Relaxed structures from a DFT study of an adatom of Ni on free-standing monolayer GaSe

They can include metastable forms and reference structures, such as a clean host or a free molecule. Learned potentials proposed many of the starting structures, and made any amorphous part.

A slab (Ga72NiSe72), relaxed in HSE06:
145
Lattice="22.6561 0 0 -11.328 19.6207 0 0 0 21" pbc="T T F"
Se 0.008 2.264 7.773
Se -9.364 18.496 7.774
Se 9.394 18.504 7.823
Se 3.789 2.188 7.873
Se 7.565 2.187 7.867
Se 11.341 2.185 7.875
Se 15.117 2.185 7.883
Se 18.889 2.166 7.921
Se 17.001 5.448 7.884
Se -1.885 5.452 7.892
Se 1.9 5.461 7.881
Se 5.677 5.458 7.867
Se 9.453 5.457 7.871
Se 13.226 5.455 7.877
Se -3.77 8.723 7.875
Se 0.006 8.726 7.871
Se 3.785 8.73 7.867
Se 7.563 8.729 7.875
Se 11.337 8.727 7.877
Se 15.111 8.724 7.88
Se -5.658 11.994 7.875
Se -1.882 11.994 7.875
Se 1.897 11.997 7.877
Se 5.671 11.999 7.874
Se 9.451 11.999 7.883
Se 13.218 11.999 7.884
Se -7.549 15.262 7.891
Se -3.768 15.263 7.871
Se 0.01 15.265 7.877
Se 3.788 15.268 7.884
Se 7.571 15.274 7.932
Se 11.321 15.275 7.919
Se -5.649 18.536 7.88
Se -1.876 18.534 7.867
Se 1.899 18.533 7.874
Se 5.686 18.541 7.933
Ga 0.026 0.016 8.694
Ga 3.788 0.007 9.025
Ga 7.572 0.009 9.023
Ga 11.339 0.003 9.025
Ga 15.101 0.009 9.045
Ga -1.876 3.272 9.047
Ga 1.899 3.277 9.024
Ga 5.682 3.281 9.023
Ga 9.453 3.277 9.023
Ga 13.227 3.276 9.032
Ga -3.775 6.549 9.037
Ga 7.565 6.547 9.023
Ga 11.339 6.546 9.028
Ga 15.112 6.543 9.033
Ga 0.008 6.551 9.031
Ga 3.794 6.554 9.023
Ga -5.656 9.815 9.03
Ga -1.882 9.814 9.028
Ga 1.896 9.815 9.025
Ga 5.672 9.818 9.025
Ga 9.45 9.817 9.032
Ga 13.223 9.816 9.033
Ga -7.545 13.077 9.037
Ga -3.77 13.084 9.028
Ga 0.007 13.084 9.028
Ga 3.785 13.086 9.034
Ga 7.558 13.073 9.044
Ga -9.433 16.359 9.046
Ga -5.652 16.352 9.031
Ga -1.88 16.355 9.025
Ga 1.897 16.355 9.034
Ga 16.996 3.274 9.051
Ga 11.333 13.081 9.05
Ga 5.664 16.35 9.066
Ga 9.451 16.373 9.104
Ga 7.577 19.619 9.105
Ga 0.09 0.051 11.111
Ga 3.786 0.009 11.494
Ga 7.571 0.007 11.478
Ga 11.33 0.002 11.481
Ga 15.084 0.004 11.496
Ga -1.868 3.267 11.515
Ga 1.902 3.275 11.494
Ga 5.684 3.282 11.479
Ga 9.452 3.278 11.48
Ga 13.226 3.276 11.489
Ga 16.999 3.271 11.507
Ga 7.564 6.547 11.48
Ga 11.338 6.546 11.484
Ga 15.112 6.544 11.49
Ga -3.775 6.551 11.492
Ga 0.007 6.551 11.485
Ga 3.792 6.554 11.478
Ga -5.656 9.815 11.487
Ga -1.882 9.814 11.485
Ga 1.894 9.813 11.482
Ga 5.667 9.811 11.481
Ga 9.45 9.816 11.488
Ga 13.223 9.815 11.49
Ga -7.542 13.077 11.491
Ga -3.77 13.084 11.484
Ga 0.004 13.083 11.483
Ga 3.779 13.08 11.491
Ga 7.546 13.061 11.495
Ga 11.333 13.085 11.506
Ga 5.654 16.345 11.518
Ga -9.434 16.37 11.514
Ga -5.652 16.352 11.485
Ga -1.883 16.355 11.482
Ga 1.889 16.353 11.491
Ga 9.433 16.391 11.581
Ga 7.583 19.593 11.582
Se 3.797 2.192 12.633
Se 7.566 2.187 12.633
Se 11.334 2.184 12.634
Se -1.884 5.467 12.635
Se 1.907 5.467 12.624
Se 5.677 5.459 12.633
Se 9.449 5.456 12.634
Se 13.222 5.456 12.641
Se 16.998 5.458 12.649
Se -3.77 8.73 12.643
Se 0.007 8.728 12.639
Se 3.782 8.725 12.637
Se 7.558 8.724 12.634
Se 11.336 8.722 12.641
Se 15.112 8.725 12.64
Se -5.653 11.991 12.642
Se -1.883 11.994 12.636
Se 1.888 11.99 12.636
Se 5.657 11.977 12.647
Se 13.226 11.991 12.648
Se 7.533 15.22 12.649
Se -7.536 15.256 12.634
Se -3.767 15.263 12.638
Se -0.001 15.261 12.636
Se -5.642 18.539 12.624
Se -1.881 18.534 12.637
Se 1.873 18.532 12.647
Se 5.619 18.534 12.65
Se 0.025 2.231 12.682
Se 15.104 2.185 12.652
Se 18.892 2.192 12.662
Se 9.445 11.988 12.651
Se 3.762 15.253 12.656
Se 11.344 15.264 12.661
Se -9.386 18.527 12.681
Se 9.248 18.419 12.919
Ni 11.178 19.539 13.227

A slab (Ga72NiSe72, net moment 2 μB), relaxed in HSE06:
145
Lattice="22.6561 0 0 -11.328 19.6207 0 0 0 21" pbc="T T F"
Se -0.002 2.204 7.446
Se 3.78 2.182 7.446
Se 18.87 2.185 7.438
Se 11.327 15.25 7.438
Se -9.42 18.516 7.446
Se 7.551 2.178 7.462
Se 11.326 2.179 7.46
Se 15.101 2.179 7.46
Se 9.438 5.449 7.459
Se 13.215 5.45 7.457
Se -1.885 5.463 7.454
Se 1.885 5.459 7.46
Se 5.662 5.45 7.462
Se 16.992 5.453 7.457
Se -3.774 8.724 7.459
Se 0.002 8.726 7.464
Se 3.776 8.722 7.464
Se 7.55 8.719 7.46
Se 11.327 8.719 7.457
Se 15.105 8.721 7.456
Se -5.66 11.99 7.459
Se -1.884 11.992 7.461
Se 1.889 11.993 7.463
Se 5.664 11.991 7.464
Se 9.438 11.988 7.46
Se 13.218 11.989 7.457
Se -7.539 15.257 7.453
Se -3.77 15.259 7.464
Se 0.003 15.26 7.463
Se 3.775 15.26 7.466
Se 7.546 15.259 7.462
Se -5.657 18.524 7.46
Se -1.886 18.53 7.464
Se 1.888 18.53 7.464
Se 5.66 18.526 7.462
Se 9.423 18.521 7.455
Ga 0.006 0.003 8.521
Ga 3.788 0.005 8.607
Ga 7.554 -0.001 8.616
Ga 11.328 0 8.616
Ga 15.102 0.001 8.616
Ga 18.868 0.013 8.606
Ga 1.898 3.277 8.607
Ga 5.662 3.269 8.612
Ga 9.44 3.269 8.613
Ga 13.213 3.271 8.611
Ga 16.991 3.272 8.608
Ga 20.749 3.282 8.601
Ga -3.776 6.544 8.611
Ga 0 6.546 8.613
Ga 3.776 6.542 8.616
Ga 7.551 6.54 8.613
Ga 11.327 6.54 8.61
Ga 15.102 6.542 8.609
Ga -5.663 9.81 8.612
Ga -1.887 9.814 8.615
Ga 1.889 9.814 8.617
Ga 5.665 9.81 8.616
Ga 9.439 9.807 8.611
Ga 13.217 9.808 8.609
Ga -7.549 13.078 8.611
Ga -3.772 13.079 8.615
Ga 0.002 13.081 8.618
Ga 3.776 13.081 8.618
Ga 7.552 13.078 8.616
Ga 11.329 13.078 8.608
Ga -5.659 16.347 8.613
Ga -1.884 16.349 8.617
Ga 1.888 16.35 8.618
Ga 5.662 16.349 8.616
Ga 9.445 16.334 8.606
Ga 13.217 16.328 8.601
Ga 0.018 0.009 10.965
Ga 3.796 0.006 11.067
Ga 7.557 -0.001 11.073
Ga 11.329 -0.001 11.073
Ga 15.099 0.003 11.072
Ga 18.852 0.032 11.066
Ga 1.904 3.284 11.068
Ga 5.67 3.273 11.07
Ga 9.442 3.27 11.069
Ga 13.211 3.272 11.068
Ga 16.98 3.28 11.066
Ga 20.744 3.297 11.06
Ga -3.78 6.549 11.067
Ga -0.001 6.541 11.069
Ga 3.778 6.544 11.073
Ga 7.553 6.541 11.069
Ga 11.327 6.54 11.067
Ga 15.1 6.544 11.065
Ga -5.662 9.811 11.068
Ga -1.888 9.813 11.071
Ga 1.89 9.814 11.073
Ga 5.664 9.811 11.073
Ga 9.439 9.805 11.068
Ga 13.218 9.805 11.065
Ga -7.546 13.072 11.067
Ga -3.773 13.079 11.071
Ga 0.002 13.082 11.075
Ga 3.778 13.081 11.074
Ga 7.552 13.075 11.072
Ga 11.331 13.066 11.066
Ga -5.663 16.349 11.069
Ga 9.454 16.31 11.066
Ga 13.228 16.317 11.06
Ga -1.884 16.351 11.073
Ga 1.89 16.352 11.074
Ga 5.67 16.354 11.071
Se -0.015 2.168 12.228
Se 3.782 2.183 12.226
Se 7.554 2.179 12.223
Se 11.327 2.18 12.224
Se 15.099 2.183 12.221
Se 18.868 2.198 12.228
Se -1.895 5.463 12.226
Se 1.889 5.454 12.227
Se 5.665 5.452 12.223
Se 9.44 5.45 12.222
Se 13.215 5.451 12.22
Se 16.989 5.457 12.218
Se -3.777 8.725 12.224
Se 0.001 8.721 12.223
Se 3.777 8.723 12.227
Se 7.552 8.719 12.224
Se 11.329 8.719 12.22
Se 15.105 8.72 12.221
Se -5.66 11.987 12.224
Se -1.886 11.992 12.226
Se 1.89 11.993 12.228
Se 5.665 11.99 12.228
Se 9.44 11.985 12.221
Se 13.221 11.984 12.218
Se -7.544 15.248 12.226
Se 11.339 15.241 12.228
Se -3.774 15.26 12.223
Se 0.003 15.261 12.228
Se 3.782 15.264 12.225
Se 7.557 15.257 12.226
Se -9.457 18.524 12.228
Se -5.659 18.529 12.227
Se -1.885 18.53 12.227
Se 1.888 18.531 12.227
Se 5.663 18.536 12.226
Se 9.451 18.538 12.212
Ni 11.3 19.609 13.562

A slab (Ga72NiSe72), relaxed in HSE06:
145
Lattice="22.6561 0 0 -11.328 19.6207 0 0 0 21" pbc="T T F"
Se 0.002 2.261 7.775
Se -9.369 18.492 7.775
Se 9.388 18.501 7.819
Se 3.782 2.184 7.876
Se 7.558 2.183 7.868
Se 11.335 2.182 7.876
Se 15.11 2.182 7.884
Se 18.884 2.165 7.919
Se -1.892 5.449 7.894
Se 16.994 5.444 7.885
Se 1.894 5.457 7.884
Se 5.67 5.454 7.868
Se 9.446 5.454 7.872
Se 13.22 5.451 7.879
Se -3.777 8.72 7.876
Se -0.001 8.722 7.873
Se 3.778 8.726 7.868
Se 7.556 8.725 7.876
Se 11.331 8.723 7.879
Se 15.105 8.721 7.882
Se -5.665 11.99 7.877
Se -1.889 11.99 7.877
Se 1.89 11.993 7.877
Se 5.666 11.995 7.874
Se 9.445 11.995 7.884
Se 13.212 11.995 7.885
Se -7.555 15.258 7.894
Se -3.775 15.259 7.873
Se 0.003 15.261 7.877
Se 3.781 15.264 7.882
Se 7.565 15.27 7.928
Se 11.316 15.271 7.919
Se -5.655 18.532 7.883
Se -1.882 18.53 7.868
Se 1.893 18.53 7.874
Se 5.679 18.537 7.928
Ga 0.022 0.013 8.69
Ga 3.781 0.003 9.028
Ga 7.567 0.005 9.025
Ga 11.332 -0.001 9.025
Ga 15.095 0.006 9.043
Ga 1.893 3.273 9.029
Ga 5.675 3.277 9.024
Ga 9.446 3.273 9.024
Ga 13.221 3.272 9.033
Ga 0.001 6.547 9.033
Ga 7.558 6.543 9.024
Ga 11.332 6.542 9.03
Ga 15.106 6.54 9.035
Ga 18.874 6.546 9.039
Ga 3.788 6.551 9.025
Ga -5.663 9.811 9.032
Ga -1.888 9.81 9.03
Ga 1.889 9.811 9.026
Ga 5.665 9.815 9.025
Ga 9.444 9.813 9.033
Ga 13.216 9.812 9.035
Ga -3.776 13.08 9.03
Ga 0 13.081 9.028
Ga 3.778 13.083 9.033
Ga 7.553 13.07 9.043
Ga 15.105 13.072 9.039
Ga -5.658 16.348 9.033
Ga -9.439 16.355 9.049
Ga -1.887 16.352 9.026
Ga 1.891 16.352 9.033
Ga -1.883 3.269 9.05
Ga 16.989 3.271 9.052
Ga 11.327 13.078 9.052
Ga 5.658 16.347 9.061
Ga 9.445 16.37 9.1
Ga 7.571 19.616 9.1
Ga 0.079 0.045 11.108
Ga 3.778 0.003 11.497
Ga 7.566 0.003 11.479
Ga 11.324 -0.001 11.482
Ga 15.079 0.001 11.495
Ga -1.874 3.263 11.519
Ga 1.892 3.271 11.498
Ga 5.677 3.278 11.48
Ga 9.445 3.274 11.481
Ga 13.219 3.272 11.49
Ga 16.992 3.268 11.508
Ga -3.781 6.548 11.493
Ga 0.001 6.547 11.487
Ga 7.557 6.543 11.481
Ga 11.331 6.542 11.486
Ga 15.105 6.54 11.492
Ga 3.785 6.551 11.479
Ga -5.662 9.812 11.489
Ga -1.889 9.81 11.486
Ga 1.888 9.81 11.483
Ga 5.661 9.808 11.482
Ga 9.443 9.812 11.49
Ga 13.217 9.812 11.491
Ga -7.548 13.073 11.493
Ga -3.777 13.08 11.487
Ga -0.002 13.079 11.484
Ga 3.773 13.077 11.49
Ga 7.54 13.058 11.495
Ga 11.326 13.081 11.507
Ga -5.658 16.348 11.487
Ga 1.884 16.35 11.49
Ga 5.648 16.342 11.513
Ga -9.44 16.366 11.518
Ga -1.889 16.351 11.483
Ga 9.427 16.385 11.576
Ga 7.575 19.592 11.576
Se 3.789 2.187 12.633
Se 7.559 2.183 12.634
Se 11.328 2.18 12.635
Se -1.892 5.464 12.636
Se 1.9 5.464 12.625
Se 5.669 5.455 12.634
Se 9.442 5.452 12.636
Se 13.215 5.452 12.642
Se 16.991 5.454 12.65
Se -3.777 8.726 12.644
Se 0.001 8.725 12.64
Se 3.777 8.723 12.638
Se 7.552 8.72 12.634
Se 11.329 8.719 12.642
Se 15.106 8.721 12.641
Se -5.659 11.987 12.644
Se -1.889 11.99 12.637
Se 1.883 11.987 12.637
Se 5.652 11.975 12.646
Se 13.219 11.988 12.65
Se 7.527 15.22 12.647
Se -7.542 15.251 12.636
Se -3.772 15.259 12.64
Se -0.006 15.258 12.637
Se -5.646 18.535 12.625
Se -1.886 18.53 12.638
Se 1.869 18.528 12.646
Se 5.617 18.529 12.648
Se 0.016 2.235 12.696
Se 15.098 2.181 12.653
Se 18.885 2.187 12.662
Se 9.438 11.985 12.652
Se 3.758 15.25 12.655
Se 11.336 15.261 12.663
Se -9.386 18.518 12.692
Se 9.259 18.426 12.897
Ni 11.196 19.549 13.225

A slab (Ga72NiSe72, charge -1, net moment 1 μB), relaxed in HSE06:
145
Lattice="22.6561 0 0 -11.328 19.6207 0 0 0 21" pbc="T T F"
Se 0.001 2.263 7.773
Se -9.368 18.491 7.773
Se 9.384 18.498 7.823
Se 3.782 2.183 7.875
Se 7.558 2.183 7.867
Se 11.334 2.181 7.875
Se 15.109 2.18 7.885
Se 18.881 2.163 7.922
Se -1.893 5.45 7.891
Se 16.993 5.443 7.884
Se 1.893 5.459 7.879
Se 5.67 5.454 7.867
Se 9.445 5.453 7.87
Se 13.218 5.451 7.877
Se -3.777 8.72 7.874
Se -0.001 8.723 7.87
Se 3.778 8.726 7.866
Se 7.555 8.725 7.875
Se 11.33 8.722 7.876
Se 15.103 8.72 7.88
Se -5.665 11.99 7.874
Se -1.889 11.99 7.874
Se 1.89 11.993 7.877
Se 5.665 11.996 7.875
Se 9.443 11.995 7.885
Se 13.211 11.995 7.885
Se -7.555 15.256 7.891
Se -3.774 15.259 7.87
Se 0.003 15.261 7.877
Se 3.781 15.263 7.885
Se 7.563 15.269 7.932
Se 11.314 15.271 7.922
Se -5.654 18.53 7.879
Se -1.882 18.529 7.866
Se 1.893 18.528 7.875
Se 5.677 18.536 7.932
Ga 0.021 0.012 8.684
Ga 3.781 0.001 9.025
Ga 7.566 0.004 9.021
Ga 15.094 0.004 9.044
Ga -1.883 3.269 9.049
Ga 1.891 3.274 9.025
Ga 5.675 3.276 9.024
Ga 9.445 3.273 9.022
Ga 13.22 3.272 9.032
Ga 0 6.547 9.028
Ga 7.557 6.543 9.022
Ga 11.331 6.542 9.026
Ga 15.104 6.539 9.032
Ga 18.873 6.545 9.035
Ga 3.786 6.55 9.021
Ga -5.663 9.811 9.029
Ga -1.889 9.81 9.026
Ga 1.889 9.811 9.024
Ga 5.664 9.815 9.023
Ga 9.443 9.813 9.032
Ga 13.215 9.811 9.032
Ga -3.777 13.08 9.026
Ga 0 13.08 9.027
Ga 3.778 13.082 9.033
Ga 7.55 13.07 9.044
Ga 15.105 13.072 9.035
Ga -5.658 16.347 9.029
Ga -9.439 16.355 9.049
Ga -1.887 16.351 9.024
Ga 1.89 16.351 9.033
Ga 0.003 19.619 9.023
Ga 16.988 3.27 9.052
Ga 11.326 13.077 9.052
Ga 5.656 16.346 9.065
Ga 9.442 16.369 9.104
Ga 7.569 19.614 9.103
Ga 0.081 0.047 11.107
Ga 3.773 0.004 11.498
Ga 7.565 0.003 11.477
Ga 11.324 -0.001 11.482
Ga 15.078 0.001 11.498
Ga -1.875 3.261 11.521
Ga 1.89 3.266 11.497
Ga 5.676 3.277 11.483
Ga 9.444 3.272 11.481
Ga 13.218 3.271 11.491
Ga 16.991 3.267 11.51
Ga -3.782 6.548 11.492
Ga -0.001 6.547 11.484
Ga 7.555 6.543 11.481
Ga 11.33 6.541 11.484
Ga 15.105 6.54 11.491
Ga 3.786 6.55 11.477
Ga -5.663 9.811 11.488
Ga -1.89 9.81 11.485
Ga 1.887 9.809 11.483
Ga 5.661 9.807 11.482
Ga 9.441 9.811 11.491
Ga 13.216 9.811 11.491
Ga -7.548 13.071 11.492
Ga -3.777 13.079 11.485
Ga -0.003 13.079 11.485
Ga 3.771 13.076 11.493
Ga 7.539 13.058 11.498
Ga 11.325 13.081 11.51
Ga -5.659 16.347 11.485
Ga 1.882 16.349 11.493
Ga 5.647 16.341 11.519
Ga -9.442 16.366 11.521
Ga -1.89 16.35 11.483
Ga 9.428 16.386 11.583
Ga 7.577 19.593 11.582
Se 3.789 2.188 12.634
Se 7.559 2.181 12.634
Se 11.326 2.179 12.636
Se -1.892 5.465 12.634
Se 1.9 5.462 12.621
Se 5.669 5.455 12.634
Se 9.441 5.451 12.634
Se 13.214 5.452 12.64
Se 16.99 5.455 12.649
Se -3.777 8.726 12.643
Se 0 8.724 12.638
Se 3.775 8.721 12.637
Se 7.551 8.719 12.636
Se 11.329 8.718 12.64
Se 15.105 8.721 12.641
Se -5.659 11.986 12.643
Se -1.89 11.989 12.636
Se 1.881 11.985 12.638
Se 5.65 11.973 12.648
Se 13.219 11.987 12.649
Se -7.541 15.249 12.634
Se -3.773 15.258 12.638
Se -0.008 15.257 12.638
Se -5.648 18.535 12.621
Se -1.887 18.53 12.637
Se 1.866 18.527 12.648
Se 0.015 2.23 12.697
Se 15.096 2.181 12.654
Se 18.882 2.188 12.666
Se 9.437 11.983 12.654
Se 3.755 15.248 12.658
Se 7.526 15.219 12.652
Se 11.336 15.259 12.666
Se -9.387 18.517 12.701
Se 5.615 18.53 12.652
Se 9.258 18.426 12.909
Ni 11.199 19.541 13.227

A slab (Ga72NiSe72, charge -1, net moment 1 μB), relaxed in HSE06:
145
Lattice="22.6561 0 0 -11.328 19.6207 0 0 0 21" pbc="T T F"
Se 9.28 18.438 7.903
Se -0.004 2.219 8.042
Se -9.409 18.509 8.045
Se 7.541 2.176 8.133
Se 11.321 2.179 8.109
Se 15.099 2.181 8.094
Se 18.888 2.169 8.136
Se 5.654 5.443 8.133
Se 9.432 5.446 8.112
Se 13.211 5.449 8.099
Se 16.992 5.446 8.095
Se -1.887 5.456 8.134
Se 1.891 5.456 8.118
Se -3.776 8.725 8.091
Se -0.002 8.72 8.112
Se 3.774 8.715 8.115
Se 7.547 8.715 8.109
Se 11.324 8.717 8.099
Se 15.103 8.72 8.098
Se -5.661 11.989 8.091
Se -1.889 11.99 8.102
Se 1.884 11.987 8.105
Se 5.653 11.979 8.094
Se 9.438 11.986 8.094
Se 13.213 11.993 8.095
Se 7.536 15.235 8.116
Se -7.547 15.259 8.134
Se -3.778 15.26 8.113
Se -0.006 15.26 8.105
Se 3.763 15.253 8.094
Se 11.322 15.273 8.136
Se -5.658 18.53 8.118
Se -1.894 18.532 8.115
Se 1.873 18.527 8.094
Se 5.634 18.53 8.116
Se 3.759 2.171 8.214
Ga 11.128 19.51 9.138
Ga 15.107 6.536 9.247
Ga -5.66 9.813 9.245
Ga 13.213 9.815 9.247
Ga 15.081 0.002 9.254
Ga 1.835 3.24 9.326
Ga -1.847 3.252 9.264
Ga 5.662 3.269 9.305
Ga 9.432 3.264 9.268
Ga 13.216 3.267 9.252
Ga 16.992 3.265 9.254
Ga -3.78 6.547 9.253
Ga 0.018 6.536 9.274
Ga 3.757 6.534 9.279
Ga 7.543 6.537 9.268
Ga 11.324 6.538 9.254
Ga -1.89 9.809 9.254
Ga 1.886 9.807 9.262
Ga 5.657 9.809 9.259
Ga 9.437 9.812 9.252
Ga -7.548 13.074 9.253
Ga -3.778 13.08 9.254
Ga -0.002 13.079 9.255
Ga 3.773 13.078 9.252
Ga 7.541 13.06 9.254
Ga 11.323 13.083 9.254
Ga 1.884 16.35 9.252
Ga 5.649 16.342 9.255
Ga -9.436 16.395 9.265
Ga -5.659 16.369 9.275
Ga -1.893 16.351 9.262
Ga 9.411 16.379 9.257
Ga -7.604 19.591 9.327
Ga -3.791 19.607 9.28
Ga -0.005 19.616 9.259
Ga 7.562 19.581 9.257
Ga 1.132 0.652 11.04
Ga 15.099 -0.001 11.704
Ga -1.876 3.275 11.731
Ga 9.443 3.266 11.723
Ga 13.222 3.268 11.708
Ga 16.992 3.266 11.707
Ga 0.014 6.549 11.734
Ga 7.55 6.545 11.723
Ga 11.327 6.54 11.709
Ga 15.107 6.537 11.703
Ga -3.787 6.561 11.704
Ga 3.766 6.556 11.737
Ga -5.66 9.813 11.701
Ga -1.89 9.814 11.71
Ga 1.888 9.815 11.718
Ga 5.664 9.822 11.713
Ga 9.441 9.817 11.708
Ga 13.214 9.814 11.703
Ga -7.54 13.062 11.704
Ga -3.774 13.077 11.71
Ga 0.001 13.081 11.71
Ga 3.779 13.085 11.71
Ga 7.549 13.077 11.704
Ga 11.324 13.082 11.707
Ga -1.884 16.348 11.718
Ga -9.431 16.358 11.731
Ga -5.65 16.358 11.734
Ga 1.893 16.351 11.71
Ga 5.664 16.351 11.708
Ga 9.45 16.437 11.731
Ga -3.767 19.605 11.738
Ga 0.01 19.615 11.713
Ga 7.632 19.586 11.731
Ga 1.881 3.29 11.79
Ga 5.683 3.281 11.757
Ga -7.537 19.605 11.791
Se 18.874 2.174 12.843
Se 15.104 8.72 12.849
Se 7.554 15.248 12.831
Se 11.32 15.258 12.844
Se 5.654 18.539 12.831
Se 3.805 2.197 12.908
Se 7.575 2.174 12.891
Se 11.339 2.179 12.865
Se 15.102 2.18 12.863
Se -1.913 5.488 12.852
Se 1.9 5.527 12.936
Se 5.67 5.473 12.891
Se 9.445 5.453 12.869
Se 13.217 5.451 12.857
Se 16.989 5.452 12.859
Se -3.784 8.733 12.865
Se -0.006 8.742 12.871
Se 3.784 8.746 12.874
Se 7.556 8.73 12.864
Se 11.329 8.721 12.857
Se -5.657 11.978 12.865
Se -1.885 11.992 12.863
Se 1.89 11.998 12.863
Se 5.663 11.995 12.867
Se 9.439 11.989 12.863
Se 13.216 11.987 12.859
Se -7.532 15.22 12.852
Se -3.76 15.245 12.871
Se 0.007 15.258 12.863
Se 3.774 15.26 12.863
Se -5.591 18.502 12.937
Se -1.862 18.525 12.875
Se 1.891 18.527 12.867
Ni 0.035 0.022 13.097
Se -0.05 2.403 13.097
Se -9.274 18.376 13.096
Se 9.317 18.46 13.053

A slab (Ga72NiSe72, charge -2), relaxed in HSE06:
145
Lattice="22.6561 0 0 -11.328 19.6207 0 0 0 21" pbc="T T F"
Se 9.275 18.435 7.882
Se 0 2.256 7.967
Se -9.375 18.493 7.968
Se 7.546 2.176 8.113
Se 11.328 2.179 8.098
Se 15.108 2.179 8.092
Se 18.895 2.16 8.136
Se 5.657 5.447 8.113
Se 9.437 5.448 8.1
Se 16.999 5.444 8.095
Se -1.887 5.453 8.125
Se 1.893 5.474 8.067
Se 13.217 5.45 8.095
Se -3.775 8.723 8.088
Se -0.003 8.724 8.099
Se 3.779 8.721 8.1
Se 7.551 8.721 8.098
Se 11.328 8.721 8.095
Se 15.105 8.721 8.097
Se -5.661 11.99 8.088
Se -1.888 11.991 8.092
Se 1.887 11.99 8.094
Se 5.657 11.985 8.086
Se 9.441 11.994 8.093
Se 13.213 11.999 8.096
Se 7.545 15.244 8.127
Se -7.549 15.26 8.126
Se -3.774 15.256 8.099
Se -0.001 15.26 8.094
Se 3.769 15.256 8.091
Se 11.318 15.284 8.136
Se -5.641 18.523 8.067
Se -1.886 18.533 8.099
Se 1.88 18.527 8.086
Se 5.646 18.533 8.127
Se 3.76 2.171 8.176
Ga 11.193 19.544 9.071
Ga 13.224 3.264 9.245
Ga 0.032 6.526 9.25
Ga 11.326 6.539 9.245
Ga 15.115 6.534 9.243
Ga -5.655 9.815 9.242
Ga -1.886 9.809 9.245
Ga 1.887 9.805 9.245
Ga 5.657 9.813 9.246
Ga 9.438 9.821 9.245
Ga 13.216 9.823 9.243
Ga -3.776 13.083 9.245
Ga -0.001 13.08 9.243
Ga 3.776 13.08 9.245
Ga -5.66 16.386 9.25
Ga -1.893 16.352 9.245
Ga 1.888 16.351 9.245
Ga -0.001 19.613 9.246
Ga -1.824 3.237 9.263
Ga 1.83 3.217 9.309
Ga 5.651 3.262 9.279
Ga 9.431 3.261 9.251
Ga 17.01 3.256 9.254
Ga -3.767 6.542 9.251
Ga 3.742 6.527 9.251
Ga 7.54 6.537 9.251
Ga -7.547 13.088 9.251
Ga 7.543 13.069 9.253
Ga 11.325 13.103 9.255
Ga 5.656 16.346 9.261
Ga -9.437 16.423 9.263
Ga 9.421 16.411 9.276
Ga -7.626 19.597 9.308
Ga -3.804 19.598 9.251
Ga 3.761 19.619 9.253
Ga 7.595 19.574 9.276
Ga 1.08 0.624 11.07
Ga -1.808 3.226 11.738
Ga 5.666 3.271 11.73
Ga 9.44 3.262 11.705
Ga 13.23 3.263 11.701
Ga 17.02 3.251 11.706
Ga -3.766 6.546 11.702
Ga 0.024 6.533 11.711
Ga 3.75 6.537 11.711
Ga 7.545 6.544 11.705
Ga 11.329 6.541 11.7
Ga 15.117 6.534 11.699
Ga -5.654 9.816 11.698
Ga -1.887 9.812 11.7
Ga 1.887 9.809 11.702
Ga 5.659 9.818 11.7
Ga 9.441 9.826 11.701
Ga 13.218 9.824 11.699
Ga -7.542 13.086 11.702
Ga -3.774 13.081 11.7
Ga 0 13.08 11.699
Ga 3.777 13.082 11.703
Ga 7.543 13.079 11.703
Ga 11.326 13.114 11.706
Ga -9.438 16.442 11.738
Ga -5.659 16.376 11.711
Ga -1.889 16.35 11.702
Ga 1.89 16.351 11.703
Ga 5.664 16.351 11.714
Ga -3.792 19.599 11.711
Ga 0.004 19.613 11.7
Ga 3.77 19.614 11.703
Ga 1.85 3.236 11.765
Ga 9.446 16.482 11.759
Ga -7.602 19.606 11.764
Ga 7.669 19.56 11.759
Se 11.338 2.179 12.85
Se 18.895 2.171 12.838
Se -1.893 5.473 12.836
Se 13.219 5.451 12.847
Se 7.556 8.73 12.85
Se 11.331 8.723 12.847
Se 15.107 8.722 12.842
Se 1.886 11.993 12.85
Se -7.534 15.245 12.837
Se 7.543 15.237 12.831
Se 0.001 15.258 12.85
Se 11.327 15.278 12.839
Se 5.639 18.535 12.831
Se 3.808 2.199 12.886
Se 7.572 2.172 12.862
Se 15.108 2.179 12.855
Se 16.997 5.448 12.851
Se 1.897 5.507 12.913
Se 5.667 5.471 12.862
Se 9.443 5.452 12.851
Se -3.778 8.731 12.856
Se -0.003 8.734 12.851
Se 3.78 8.734 12.852
Se -5.656 11.983 12.856
Se -1.886 11.992 12.851
Se 5.655 11.985 12.86
Se 9.441 11.994 12.855
Se 13.217 11.996 12.851
Se -3.766 15.251 12.851
Se 3.764 15.254 12.858
Se -5.611 18.51 12.913
Se -1.874 18.528 12.852
Se 1.879 18.526 12.86
Ni 11.3 19.604 12.942
Se -0.025 2.279 13.073
Se -9.366 18.46 13.073
Se 9.305 18.453 13.118
